Relaxed structures from a DFT study of an O vacancy in a stack of amorphous Al2O3 between TiN(001) electrodes with 5.2 more O per nm²

They can include metastable forms and reference structures, such as a clean host or a free molecule. Learned potentials proposed many of the starting structures, and made any amorphous part.

A periodic cell (Al68N65O113Ti65, net moment 1 μB), relaxed in r2SCAN:
311
Lattice="10.79 0 0 0 10.79 0 0.1492 -0.0123 27.499" pbc="T T T"
Ti 6.273 5.939 0.007
N 0.947 0.561 0.123
N 5.123 1.326 0.147
N 9.284 2.187 0.127
N 2.632 2.989 0.132
N 6.762 3.829 0.143
Ti 8.788 4.154 0.082
N 0.123 4.622 0.09
Ti 2.269 5.04 0.064
N 4.277 5.497 0.056
N 8.445 6.362 0.124
Ti 10.598 6.866 0.098
Ti 8.036 8.514 0.095
N 7.588 10.473 0.133
N 1.804 7.169 0.213
N 5.895 7.963 0.177
N 10.094 8.855 0.173
N 3.467 9.614 0.193
N 8.842 4.242 2.141
N 9.68 0.111 2.19
Ti 0.958 0.548 2.23
N 3.043 0.924 2.198
Ti 5.112 1.344 2.208
N 7.185 1.756 2.193
Ti 9.274 2.143 2.219
N 0.556 2.587 2.17
Ti 2.655 2.983 2.22
N 4.695 3.412 2.215
Ti 6.732 3.8 2.217
Ti 0.15 4.618 2.193
N 2.214 5.068 2.178
Ti 4.289 5.484 2.235
N 6.35 5.907 2.154
Ti 8.418 6.338 2.196
N 10.515 6.746 2.174
N 3.867 7.561 2.227
Ti 5.883 7.988 2.216
N 8.01 8.414 2.174
N 1.385 9.247 2.217
Ti 3.459 9.64 2.225
N 5.524 10.06 2.199
Ti 7.593 10.498 2.235
Ti 1.838 7.173 2.254
Ti 10.108 8.873 2.256
Ti 9.682 0.102 4.324
N 0.966 0.512 4.325
Ti 3.049 0.919 4.346
N 5.119 1.337 4.323
Ti 7.19 1.755 4.338
N 9.268 2.168 4.319
Ti 0.557 2.588 4.345
N 2.628 2.999 4.324
N 6.772 3.829 4.327
Ti 8.849 4.251 4.299
N 0.137 4.662 4.315
Ti 2.21 5.074 4.305
N 4.285 5.486 4.342
Ti 6.359 5.898 4.307
N 8.435 6.323 4.316
Ti 10.509 6.739 4.29
N 1.795 7.151 4.344
N 5.943 7.979 4.328
Ti 8.021 8.398 4.293
N 10.096 8.817 4.347
Ti 1.378 9.227 4.332
N 3.454 9.637 4.333
Ti 5.531 10.054 4.343
N 7.608 10.474 4.333
Ti 4.704 3.41 4.358
Ti 3.863 7.565 4.369
Ti 0.963 0.487 6.432
Ti 5.123 1.318 6.423
Ti 9.288 2.147 6.429
Ti 2.618 2.995 6.425
Ti 6.786 3.833 6.446
Ti 0.131 4.684 6.419
Ti 8.463 6.355 6.421
N 10.502 6.739 6.44
Ti 5.974 7.985 6.422
Ti 3.454 9.629 6.427
Ti 7.631 10.451 6.429
N 9.689 0.089 6.456
N 3.043 0.916 6.48
N 7.202 1.745 6.471
N 0.555 2.59 6.482
N 4.702 3.408 6.491
N 8.859 4.249 6.472
N 2.203 5.074 6.477
Ti 4.277 5.493 6.464
N 6.371 5.906 6.468
Ti 1.752 7.152 6.455
N 3.874 7.561 6.497
N 8.026 8.398 6.471
Ti 10.086 8.81 6.464
N 1.375 9.22 6.469
N 5.539 10.046 6.472
N 1.005 0.509 8.486
N 5.113 1.324 8.487
N 9.292 2.168 8.475
N 2.63 2.979 8.506
N 6.796 3.814 8.496
N 4.296 5.493 8.516
N 8.426 6.347 8.502
N 1.764 7.134 8.484
N 5.979 7.973 8.507
N 10.071 8.809 8.531
N 3.464 9.623 8.497
N 7.625 10.461 8.536
N 0.119 4.687 8.558
Ti 3.041 0.881 8.691
Ti 7.217 1.694 8.672
Ti 0.585 2.571 8.681
Ti 4.648 3.339 8.65
Ti 8.887 4.23 8.65
Ti 2.143 5.109 8.748
Ti 6.441 5.95 8.688
Ti 3.895 7.596 8.656
Ti 5.527 10.043 8.742
Ti 1.389 9.194 8.81
Ti 9.748 0.106 8.881
Ti 7.987 8.45 8.882
Ti 10.417 6.773 8.978
O 7.162 1.931 10.466
O 4.832 3.606 10.512
O 8.631 4.13 10.546
O 2.489 5.177 10.519
O 6.274 5.596 10.493
O 3.907 7.316 10.532
O 1.556 8.996 10.516
O 5.501 9.956 10.544
O 9.993 0.169 10.559
O 3.102 0.92 10.602
O 0.564 2.625 10.593
O 10.11 6.904 10.698
Al 6.754 3.779 10.827
Al 4.397 5.535 10.777
O 7.873 8.521 10.801
Al 9.987 3.45 11.491
Al 1.964 1.904 11.632
Al 2.628 8.103 11.567
Al 4.367 0.15 11.737
Al 9.234 7.96 11.846
Al 6.827 9.633 11.944
Al 7.322 1.474 12.234
O 2.654 3.382 12.265
Al 1.886 5.004 12.275
Al 10.088 0.07 12.388
O 9.09 2.242 12.446
O 3.584 9.386 12.354
O 8.258 10.662 12.37
O 5.974 0.32 12.54
O 6.386 3.105 12.503
O 0.136 4.56 12.457
O 4.473 5.246 12.521
O 1.962 6.802 12.542
O 10.431 9.084 12.537
O 1.018 0.872 12.683
Al 4.494 3.33 12.675
O 4.016 1.496 12.918
O 6.049 8.562 13.23
O 8.616 7.766 13.527
Al 4.392 8.752 13.794
Al 9.306 2.443 14.203
Al 10.416 8.339 14.171
O 10.031 0.534 14.255
O 8.954 4.233 14.313
Al 10.767 4.644 14.336
O 1.897 4.951 14.272
Al 4.817 5.628 14.315
Al 1.955 6.852 14.434
O 3.826 7.178 14.379
O 1.469 8.617 14.44
Al 0.968 1.215 14.489
O 4.39 3.847 14.486
O 6.554 6.111 14.507
O 10.716 6.548 14.452
Al 7.118 7.95 14.529
Al 4.058 1.034 14.642
O 0.195 2.825 14.606
O 2.575 1.935 14.871
O 3.859 10.05 14.92
O 8.015 1.593 15.054
Al 2.746 3.633 15.127
Al 7.825 5.141 15.266
O 7.415 9.698 15.331
Al 8.859 10.689 15.426
O 9.883 9.08 15.703
Al 2.298 9.515 15.671
O 1.347 0.152 15.918
O 5.19 1.493 15.923
Al 6.746 2.267 15.983
O 1.562 6.787 16.228
O 6.107 7.95 16.216
O 6.964 3.97 16.257
O 8.702 6.337 16.295
Al 10.561 6.445 16.276
O 10.69 4.704 16.358
O 4.419 5.561 16.435
O 2.333 3.691 16.892
Al 6.93 9.337 16.998
Al 5.511 6.648 17.187
O 2.831 8.782 17.227
O 8.909 0.096 17.277
O 10.839 1.933 17.549
Al 0.621 3.603 17.466
Al 9.838 9.228 17.491
Al 1.367 0.682 17.66
O 6.903 1.923 17.742
Al 3.585 4.658 17.702
O 3.268 0.951 17.836
Al 5.061 1.49 17.826
Al 1.755 7.38 17.842
O 10.55 7.455 17.844
Al 8.326 6.716 17.99
O 8.181 8.491 17.971
O 5.692 10.152 18.036
Al 6.893 3.837 18.135
O 6.796 5.821 18.113
O 0.598 9.876 18.063
O 4.818 3.407 18.202
Al 4.189 9.166 18.242
Al 9.086 1.647 18.274
O 8.753 3.481 18.34
O 2.487 5.853 18.508
O 4.773 7.518 18.546
O 0.421 3.906 19.294
O 9.239 6.109 19.456
O 1.49 0.734 19.584
Al 3.23 1.03 19.646
O 5.051 1.274 19.725
Al 9.495 4.35 19.656
O 1.446 7.77 19.665
Al 0.976 9.793 19.811
O 3.742 9.896 19.794
O 6.645 3.82 19.892
Al 10.448 7.407 19.933
O 9.286 1.207 20.035
O 4.374 5.288 20.055
O 10.027 9.19 20.089
Al 4.873 3.471 20.191
Al 2.804 6.261 20.226
Al 5.301 6.891 20.187
Al 5.694 10.34 20.197
O 3.111 2.77 20.3
O 6.232 8.547 20.408
Al 1.545 3.473 20.637
Al 8.902 10.349 21.012
O 3.778 7.496 21.123
O 7.164 0.179 21.161
O 1.774 5.161 21.19
O 8.946 3.804 21.261
O 6.66 6.234 21.26
O 1.732 9.767 21.427
Al 7.046 4.417 21.504
Al 9.711 2.083 21.643
Al 3.447 9.193 21.614
O 10.512 6.89 21.718
Al 7.053 7.889 21.803
O 0.61 2.713 21.944
O 4.913 10.195 21.89
O 5.521 3.453 21.998
O 8.543 8.762 22.089
O 10.026 0.306 22.234
Al 0.837 5.785 22.517
Al 6.084 0.458 22.638
Al 0.795 10.43 22.776
Al 9.832 7.96 22.992
O 7.532 4.868 23.243
O 8.973 2.337 23.374
O 1.794 0.929 23.497
O 4.781 1.409 23.461
O 2.002 6.645 23.5
O 6.463 7.753 23.49
O 3.161 9.409 23.484
Al 4.598 3.322 23.567
O 2.815 3.686 23.555
O 10.75 4.698 23.615
O 0.413 8.881 23.552
Al 1.379 2.671 23.668
Al 9.012 4.074 23.767
O 4.757 5.278 23.779
O 7.322 10.623 23.797
Al 3.431 0.328 24.017
Al 6.308 5.997 23.96
Al 2.098 8.249 24.329
Al 3.167 5.616 24.42
Al 8.498 1.014 24.488
Al 6.932 9.059 24.641
O 0.655 2.896 25.375
O 4.889 3.333 25.419
O 3.571 7.268 25.377
O 9.712 0.226 25.472
O 9.132 4.537 25.525
Al 0.274 4.79 25.503
O 7.439 1.837 25.607
O 6.889 6.035 25.611
O 8.205 8.293 25.615
O 5.621 9.704 25.591
O 3.277 0.782 25.674
O 2.064 5.094 25.695
Al 8.685 6.481 25.657
O 10.532 6.574 25.712
O 1.623 9.133 25.746
Ti 4.871 3.378 27.134
Ti 3.913 7.528 27.148
Ti 9.838 0.111 27.241
Ti 7.3 1.721 27.345
Ti 0.719 2.518 27.266
Ti 5.609 9.988 27.346
Ti 3.215 0.927 27.386
Ti 1.532 9.278 27.451

A periodic cell (Al68N65O113Ti65), relaxed in r2SCAN:
311
Lattice="10.79 0 0 0 10.79 0 0.1492 -0.0123 27.499" pbc="T T T"
N 0.939 0.556 0.127
N 9.274 2.177 0.14
N 2.619 2.986 0.137
Ti 8.78 4.128 0.129
N 0.105 4.625 0.095
Ti 2.257 5.039 0.076
N 4.26 5.489 0.065
Ti 6.239 5.922 0.063
Ti 10.595 6.864 0.112
Ti 8.025 8.516 0.115
N 7.577 10.463 0.128
N 5.115 1.322 0.155
N 6.744 3.819 0.164
N 8.425 6.343 0.177
N 1.786 7.172 0.21
N 5.882 7.959 0.183
N 10.08 8.847 0.181
N 3.454 9.602 0.182
N 9.669 0.103 2.193
Ti 0.951 0.537 2.238
N 3.033 0.917 2.2
Ti 5.101 1.334 2.217
N 7.174 1.747 2.2
Ti 9.265 2.132 2.235
N 0.546 2.581 2.167
Ti 2.646 2.978 2.231
N 4.682 3.405 2.224
Ti 6.716 3.788 2.234
N 8.83 4.231 2.163
Ti 0.144 4.618 2.203
N 2.201 5.064 2.184
Ti 4.269 5.477 2.245
N 6.334 5.901 2.172
Ti 8.409 6.331 2.217
N 10.506 6.743 2.179
N 3.855 7.556 2.226
Ti 5.87 7.989 2.227
N 7.999 8.41 2.18
N 1.375 9.242 2.216
Ti 3.447 9.632 2.229
N 5.513 10.054 2.201
Ti 7.581 10.491 2.246
Ti 1.823 7.174 2.262
Ti 10.098 8.865 2.262
Ti 9.674 0.095 4.328
N 0.957 0.506 4.329
Ti 3.039 0.911 4.349
N 5.11 1.33 4.329
Ti 7.181 1.746 4.345
N 9.258 2.161 4.328
N 2.619 2.993 4.329
N 6.761 3.821 4.34
Ti 8.839 4.243 4.309
N 0.128 4.657 4.322
Ti 2.201 5.069 4.308
Ti 6.346 5.893 4.312
N 8.425 6.318 4.329
Ti 10.501 6.734 4.298
N 1.785 7.146 4.348
N 5.933 7.974 4.335
Ti 8.011 8.393 4.302
Ti 1.369 9.222 4.335
N 3.444 9.631 4.334
Ti 5.521 10.047 4.35
N 7.598 10.468 4.338
Ti 0.548 2.583 4.351
Ti 4.693 3.405 4.37
N 4.274 5.48 4.352
Ti 3.853 7.559 4.374
N 10.087 8.812 4.353
Ti 0.955 0.479 6.434
Ti 5.115 1.313 6.427
Ti 9.28 2.142 6.433
Ti 2.611 2.989 6.43
Ti 0.122 4.681 6.424
Ti 8.455 6.348 6.427
N 10.494 6.734 6.447
Ti 5.966 7.978 6.426
Ti 3.446 9.624 6.428
Ti 7.623 10.447 6.432
N 9.681 0.083 6.461
N 3.035 0.91 6.485
N 7.194 1.739 6.478
N 0.548 2.584 6.486
N 4.693 3.401 6.501
Ti 6.777 3.827 6.454
N 8.851 4.243 6.479
N 2.195 5.068 6.484
Ti 4.27 5.486 6.473
N 6.362 5.9 6.476
Ti 1.744 7.147 6.457
N 3.866 7.556 6.501
N 8.018 8.394 6.481
Ti 10.078 8.804 6.467
N 1.368 9.214 6.473
N 5.531 10.04 6.478
N 0.997 0.502 8.488
N 5.106 1.318 8.492
N 9.284 2.162 8.479
N 2.623 2.974 8.511
N 6.788 3.807 8.509
N 4.29 5.486 8.526
N 8.42 6.342 8.507
N 1.757 7.128 8.487
N 5.972 7.968 8.511
N 10.066 8.805 8.534
N 3.458 9.618 8.5
N 7.619 10.458 8.536
Ti 4.639 3.33 8.648
Ti 8.882 4.225 8.645
N 0.114 4.682 8.563
Ti 3.89 7.593 8.649
Ti 3.034 0.874 8.685
Ti 7.212 1.688 8.672
Ti 0.58 2.565 8.67
Ti 2.134 5.104 8.742
Ti 6.436 5.947 8.689
Ti 5.521 10.039 8.733
Ti 1.381 9.189 8.808
Ti 9.741 0.102 8.876
Ti 7.981 8.445 8.864
Ti 10.413 6.767 8.975
O 7.157 1.92 10.474
O 4.825 3.594 10.534
O 8.627 4.127 10.548
O 2.486 5.171 10.521
O 6.269 5.591 10.498
O 3.907 7.312 10.533
O 1.548 8.994 10.518
O 5.506 9.964 10.547
O 9.987 0.167 10.559
O 3.098 0.916 10.602
O 0.562 2.622 10.595
O 10.114 6.896 10.701
Al 6.754 3.773 10.817
Al 4.393 5.53 10.762
O 7.873 8.527 10.801
Al 9.988 3.451 11.478
Al 1.956 1.902 11.621
Al 2.629 8.1 11.552
Al 4.373 0.15 11.722
Al 9.233 7.959 11.827
Al 6.829 9.636 11.928
Al 7.321 1.475 12.238
O 2.642 3.374 12.283
Al 1.886 5.002 12.259
O 3.582 9.385 12.348
Al 10.093 0.07 12.374
O 9.101 2.243 12.446
O 8.26 10.663 12.392
O 6.396 3.108 12.51
O 0.135 4.559 12.458
O 4.468 5.246 12.516
O 1.967 6.802 12.545
O 10.431 9.082 12.533
O 5.975 0.31 12.562
Al 4.499 3.329 12.639
O 1.026 0.864 12.687
O 4.027 1.501 12.903
O 6.059 8.549 13.218
O 8.631 7.743 13.523
Al 4.403 8.748 13.77
Al 10.425 8.317 14.148
Al 9.327 2.444 14.194
O 10.042 0.543 14.255
O 8.974 4.232 14.329
Al 10.783 4.642 14.325
O 1.903 4.946 14.27
Al 4.826 5.617 14.291
Al 1.98 6.844 14.422
O 3.846 7.178 14.382
Al 0.977 1.2 14.49
O 4.394 3.836 14.478
O 6.562 6.11 14.513
O 10.733 6.54 14.469
Al 7.129 7.944 14.511
O 1.476 8.607 14.45
Al 4.092 1.029 14.616
O 0.218 2.822 14.619
O 2.591 1.893 14.878
O 3.877 10.045 14.912
O 8.018 1.603 15.037
Al 2.742 3.603 15.089
Al 7.841 5.148 15.266
O 7.414 9.688 15.307
Al 8.837 10.697 15.372
O 9.884 9.077 15.666
Al 2.317 9.525 15.653
O 1.329 0.129 15.949
O 5.209 1.49 15.915
Al 6.752 2.285 15.963
O 1.612 6.758 16.223
O 6.165 7.943 16.248
O 6.972 3.983 16.263
O 8.726 6.34 16.309
Al 10.599 6.431 16.284
O 10.704 4.699 16.38
O 4.417 5.56 16.433
O 2.341 3.657 16.873
Al 6.974 9.361 16.996
O 8.868 0.079 17.236
Al 5.493 6.658 17.181
O 2.821 8.824 17.239
Al 9.845 9.237 17.415
Al 0.634 3.579 17.461
O 10.824 1.919 17.553
Al 1.352 0.675 17.679
O 6.933 1.916 17.729
Al 3.597 4.617 17.673
O 3.293 0.926 17.837
Al 5.093 1.453 17.813
Al 1.872 7.348 17.818
O 10.638 7.476 17.843
Al 8.283 6.709 17.977
O 8.237 8.498 18
O 5.711 10.182 18
Al 6.885 3.833 18.135
O 6.765 5.83 18.13
Al 9.046 1.639 18.238
O 4.847 3.402 18.199
Al 4.206 9.211 18.236
O 0.489 9.919 18.16
O 8.753 3.469 18.322
O 2.522 5.809 18.525
O 4.752 7.543 18.536
O 0.441 3.893 19.296
O 9.27 6.08 19.368
O 1.529 0.739 19.584
Al 3.261 1.054 19.644
Al 9.507 4.327 19.627
O 1.548 7.782 19.634
O 5.076 1.288 19.727
Al 10.565 7.303 19.748
Al 1.071 9.787 19.838
O 3.791 9.913 19.811
O 6.669 3.822 19.895
O 9.284 1.188 20.015
O 4.421 5.3 20.078
Al 4.902 3.482 20.204
Al 2.86 6.248 20.248
Al 5.336 6.907 20.164
Al 5.692 10.365 20.236
O 3.134 2.787 20.301
O 6.25 8.58 20.392
O 10.206 9.092 20.392
Al 1.569 3.491 20.652
Al 8.852 10.463 21.025
O 3.824 7.504 21.14
O 7.149 0.264 21.181
O 8.963 3.8 21.233
O 1.799 5.173 21.205
O 6.713 6.261 21.212
O 1.823 9.828 21.441
Al 7.074 4.447 21.504
O 10.539 6.821 21.578
Al 9.735 2.123 21.658
Al 3.503 9.193 21.661
Al 7.05 7.905 21.803
O 4.96 10.188 21.934
O 0.632 2.735 21.964
O 5.554 3.484 22.015
O 8.488 8.845 22.064
O 10.079 0.324 22.214
Al 10.156 8.403 22.181
Al 0.827 5.794 22.529
Al 6.106 0.481 22.687
Al 0.893 10.525 22.797
O 7.583 4.941 23.237
O 8.963 2.339 23.369
O 0.446 8.919 23.415
O 1.865 0.993 23.518
O 4.804 1.436 23.472
O 1.997 6.667 23.488
O 6.513 7.741 23.493
O 3.18 9.433 23.514
Al 4.613 3.358 23.585
O 2.827 3.731 23.557
O 10.702 4.745 23.619
Al 1.405 2.714 23.712
Al 9 4.064 23.816
O 4.757 5.307 23.779
O 7.357 10.628 23.809
Al 6.309 6.005 23.997
Al 3.482 0.344 24.061
Al 2.12 8.252 24.348
Al 3.16 5.637 24.434
Al 8.503 1.03 24.529
Al 6.984 9.05 24.654
O 0.636 2.921 25.369
O 4.886 3.352 25.422
O 3.549 7.288 25.378
O 9.724 0.234 25.481
Al 0.253 4.801 25.529
O 7.432 1.858 25.617
O 9.101 4.522 25.552
O 6.871 6.002 25.639
O 8.217 8.218 25.611
O 5.65 9.699 25.576
O 3.289 0.785 25.701
O 2.042 5.115 25.694
O 10.459 6.567 25.706
O 1.547 9.142 25.716
Al 8.638 6.422 25.794
Ti 4.86 3.374 27.147
Ti 3.901 7.529 27.176
Ti 9.832 0.109 27.26
Ti 0.712 2.514 27.302
Ti 5.602 9.977 27.34
Ti 3.206 0.924 27.419
Ti 7.284 1.716 27.365
Ti 1.515 9.271 27.438

A periodic cell (Al68N65O113Ti65), relaxed in r2SCAN:
311
Lattice="10.79 0 0 0 10.79 0 0.1492 -0.0123 27.499" pbc="T T T"
N 0.954 0.552 0.142
N 5.149 1.333 0.129
N 2.64 2.989 0.145
N 0.116 4.628 0.119
Ti 2.265 5.035 0.066
N 4.271 5.49 0.067
Ti 6.25 5.92 0.071
Ti 10.609 6.846 0.095
Ti 8.041 8.506 0.114
N 7.588 10.48 0.101
N 9.295 2.178 0.156
N 6.758 3.826 0.159
Ti 8.832 4.156 0.18
N 8.441 6.343 0.177
N 1.798 7.168 0.214
N 5.897 7.951 0.192
N 10.092 8.839 0.185
N 3.463 9.604 0.19
N 9.684 0.102 2.192
Ti 0.968 0.537 2.24
N 3.048 0.918 2.202
Ti 5.112 1.339 2.217
N 7.19 1.752 2.154
Ti 9.294 2.132 2.24
N 0.563 2.582 2.195
Ti 2.659 2.98 2.231
N 4.696 3.407 2.227
Ti 6.722 3.799 2.229
N 8.847 4.236 2.189
Ti 0.165 4.621 2.222
N 2.216 5.065 2.193
Ti 4.279 5.477 2.248
N 6.346 5.902 2.175
Ti 8.425 6.342 2.223
N 10.52 6.742 2.178
N 3.866 7.557 2.238
Ti 5.88 7.985 2.226
N 8.012 8.411 2.182
N 1.388 9.24 2.222
Ti 3.46 9.631 2.228
N 5.526 10.056 2.197
Ti 7.594 10.486 2.233
Ti 1.837 7.173 2.264
Ti 10.115 8.862 2.262
Ti 9.686 0.095 4.328
N 0.97 0.507 4.334
N 5.121 1.332 4.325
Ti 7.193 1.749 4.317
N 9.272 2.161 4.334
N 2.631 2.993 4.333
N 6.772 3.823 4.343
Ti 8.851 4.244 4.309
N 0.142 4.657 4.334
Ti 2.214 5.071 4.32
Ti 6.358 5.894 4.316
N 8.437 6.32 4.335
Ti 10.514 6.736 4.305
N 5.945 7.975 4.336
Ti 8.022 8.396 4.298
Ti 1.383 9.221 4.34
N 3.457 9.632 4.337
Ti 5.532 10.045 4.348
N 7.609 10.468 4.335
Ti 3.053 0.912 4.351
Ti 0.563 2.583 4.363
Ti 4.703 3.406 4.371
N 4.285 5.481 4.355
N 1.797 7.146 4.352
Ti 3.863 7.561 4.379
N 10.099 8.812 4.354
Ti 0.965 0.479 6.438
Ti 5.128 1.314 6.424
Ti 9.288 2.142 6.436
Ti 2.622 2.987 6.435
Ti 0.134 4.681 6.431
Ti 8.465 6.348 6.432
Ti 5.976 7.977 6.428
Ti 3.455 9.625 6.432
Ti 7.634 10.446 6.433
N 9.69 0.084 6.461
N 3.046 0.91 6.487
N 7.204 1.738 6.465
N 0.557 2.584 6.495
N 4.704 3.401 6.501
Ti 6.785 3.83 6.457
N 8.861 4.243 6.483
N 2.206 5.069 6.49
Ti 4.28 5.485 6.476
N 6.372 5.9 6.479
N 10.504 6.735 6.452
Ti 1.755 7.148 6.462
N 3.877 7.556 6.505
N 8.027 8.395 6.479
Ti 10.088 8.804 6.47
N 1.379 9.214 6.476
N 5.542 10.041 6.475
N 1.007 0.502 8.491
N 5.117 1.319 8.489
N 9.289 2.162 8.48
N 2.632 2.972 8.517
N 6.797 3.803 8.506
N 4.299 5.486 8.527
N 8.427 6.343 8.51
N 1.767 7.128 8.492
N 5.981 7.968 8.514
N 10.074 8.805 8.535
N 3.468 9.617 8.502
N 7.626 10.458 8.531
N 0.121 4.682 8.569
Ti 3.043 0.874 8.689
Ti 7.218 1.688 8.683
Ti 0.59 2.565 8.674
Ti 4.647 3.331 8.652
Ti 8.89 4.224 8.651
Ti 2.145 5.102 8.748
Ti 6.442 5.947 8.693
Ti 3.898 7.591 8.656
Ti 5.53 10.037 8.735
Ti 1.39 9.189 8.81
Ti 9.748 0.101 8.876
Ti 7.988 8.443 8.87
Ti 10.422 6.767 8.977
O 7.161 1.915 10.478
O 4.833 3.594 10.533
O 2.495 5.167 10.525
O 6.276 5.588 10.501
O 3.913 7.31 10.537
O 1.554 8.995 10.519
O 5.512 9.963 10.547
O 9.988 0.164 10.557
O 3.103 0.913 10.603
O 0.567 2.615 10.598
O 8.629 4.122 10.551
O 10.118 6.893 10.7
Al 6.757 3.773 10.829
Al 4.401 5.529 10.778
O 7.876 8.522 10.799
Al 9.99 3.442 11.481
Al 1.961 1.894 11.628
Al 2.631 8.097 11.555
Al 4.376 0.145 11.726
Al 9.233 7.952 11.83
Al 6.83 9.628 11.935
Al 7.322 1.468 12.247
O 2.643 3.37 12.284
Al 1.884 4.998 12.263
O 3.585 9.382 12.347
Al 10.092 0.065 12.374
O 9.101 2.233 12.444
O 8.26 10.656 12.388
O 6.396 3.1 12.514
O 0.132 4.556 12.455
O 4.474 5.239 12.528
O 1.964 6.799 12.539
O 10.43 9.077 12.529
O 5.975 0.304 12.566
O 1.023 0.854 12.685
Al 4.499 3.325 12.653
O 4.025 1.495 12.904
O 6.056 8.54 13.217
O 8.626 7.741 13.518
Al 4.401 8.74 13.773
Al 10.424 8.316 14.146
Al 9.323 2.438 14.194
O 10.036 0.532 14.253
O 8.965 4.224 14.322
Al 10.774 4.64 14.325
O 1.897 4.944 14.26
Al 4.818 5.609 14.32
Al 1.973 6.841 14.419
O 3.838 7.173 14.379
O 1.474 8.605 14.445
Al 0.97 1.185 14.49
O 4.382 3.824 14.484
O 6.559 6.103 14.511
O 10.727 6.54 14.459
Al 7.124 7.932 14.515
Al 4.086 1.018 14.619
O 0.218 2.814 14.609
O 2.583 1.876 14.872
O 3.874 10.036 14.912
O 8.009 1.593 15.025
Al 2.722 3.588 15.074
Al 7.835 5.138 15.268
O 7.407 9.676 15.304
Al 8.83 10.687 15.372
O 9.879 9.065 15.665
Al 2.316 9.513 15.657
O 1.322 0.115 15.946
O 5.206 1.475 15.912
Al 6.747 2.274 15.962
O 1.602 6.756 16.217
O 6.959 3.973 16.256
O 10.695 4.696 16.346
O 8.72 6.335 16.307
Al 10.59 6.431 16.277
O 6.155 7.935 16.251
O 4.423 5.563 16.417
O 2.323 3.656 16.852
Al 6.969 9.352 16.997
O 8.854 0.067 17.229
Al 5.491 6.654 17.198
O 2.822 8.808 17.24
Al 0.61 3.574 17.436
Al 9.835 9.225 17.416
O 10.808 1.91 17.537
Al 3.586 4.61 17.644
Al 1.339 0.668 17.673
O 6.924 1.903 17.725
O 3.286 0.918 17.822
Al 5.083 1.447 17.813
Al 1.857 7.34 17.817
O 10.632 7.461 17.846
Al 8.282 6.703 17.979
O 8.231 8.49 17.997
O 5.711 10.159 18.016
Al 6.87 3.825 18.135
O 6.766 5.819 18.13
Al 9.023 1.63 18.237
O 4.835 3.401 18.18
Al 4.203 9.19 18.245
O 0.479 9.905 18.153
O 8.737 3.467 18.297
O 2.538 5.81 18.509
O 4.76 7.53 18.56
O 0.418 3.922 19.248
O 9.256 6.085 19.379
O 1.52 0.732 19.562
Al 3.251 1.049 19.629
Al 9.479 4.325 19.61
O 1.542 7.771 19.637
O 5.065 1.269 19.718
Al 10.561 7.288 19.77
Al 1.054 9.788 19.834
O 3.777 9.9 19.809
O 6.641 3.812 19.891
O 9.249 1.175 20.005
O 4.422 5.305 20.093
Al 4.878 3.487 20.197
Al 2.863 6.254 20.237
Al 5.343 6.888 20.205
Al 5.688 10.345 20.238
O 3.112 2.79 20.255
O 6.268 8.539 20.416
O 10.2 9.08 20.401
Al 1.541 3.495 20.595
Al 8.841 10.47 21.032
O 7.132 0.246 21.207
O 8.898 3.792 21.182
O 1.8 5.17 21.169
O 3.815 7.509 21.151
O 6.727 6.208 21.297
O 1.802 9.854 21.437
Al 7.08 4.363 21.533
O 10.544 6.812 21.616
Al 9.666 2.179 21.674
Al 3.479 9.203 21.658
Al 7.076 7.872 21.825
O 0.585 2.722 21.861
O 4.952 10.161 21.925
O 5.499 3.444 21.983
O 8.494 8.837 22.095
O 10.038 0.333 22.229
Al 10.169 8.408 22.196
Al 0.866 5.771 22.531
Al 6.07 0.454 22.7
Al 0.871 10.589 22.785
O 8.857 2.267 23.349
O 7.382 4.675 23.379
O 0.447 8.968 23.422
O 1.784 1.101 23.515
O 4.779 1.432 23.472
O 2.013 6.719 23.466
O 6.519 7.698 23.511
O 3.139 9.51 23.514
Al 1.274 2.902 23.644
Al 4.586 3.364 23.556
O 2.836 3.732 23.566
O 0.29 4.577 23.654
O 4.709 5.319 23.766
O 7.298 10.587 23.855
Al 3.385 0.438 24.04
Al 6.266 5.968 23.994
Al 2.09 8.301 24.315
Al 3.117 5.629 24.407
Al 8.523 0.913 24.495
Al 8.166 3.508 24.464
Al 6.958 8.996 24.675
O 0.638 2.872 25.448
O 4.962 3.356 25.396
O 3.554 7.299 25.379
O 9.715 0.18 25.503
O 7.615 2.11 25.492
Al 0.242 4.767 25.459
O 9.101 4.507 25.592
O 6.875 5.973 25.634
O 8.219 8.196 25.617
O 5.639 9.653 25.606
O 3.28 0.797 25.708
O 2.049 5.113 25.718
O 10.459 6.535 25.682
O 1.544 9.132 25.73
Al 8.645 6.403 25.78
Ti 4.883 3.372 27.123
Ti 3.906 7.532 27.148
Ti 9.842 0.105 27.284
Ti 0.719 2.519 27.28
Ti 3.214 0.925 27.421
Ti 1.525 9.269 27.445
Ti 5.619 9.983 27.35
Ti 7.318 1.745 27.462
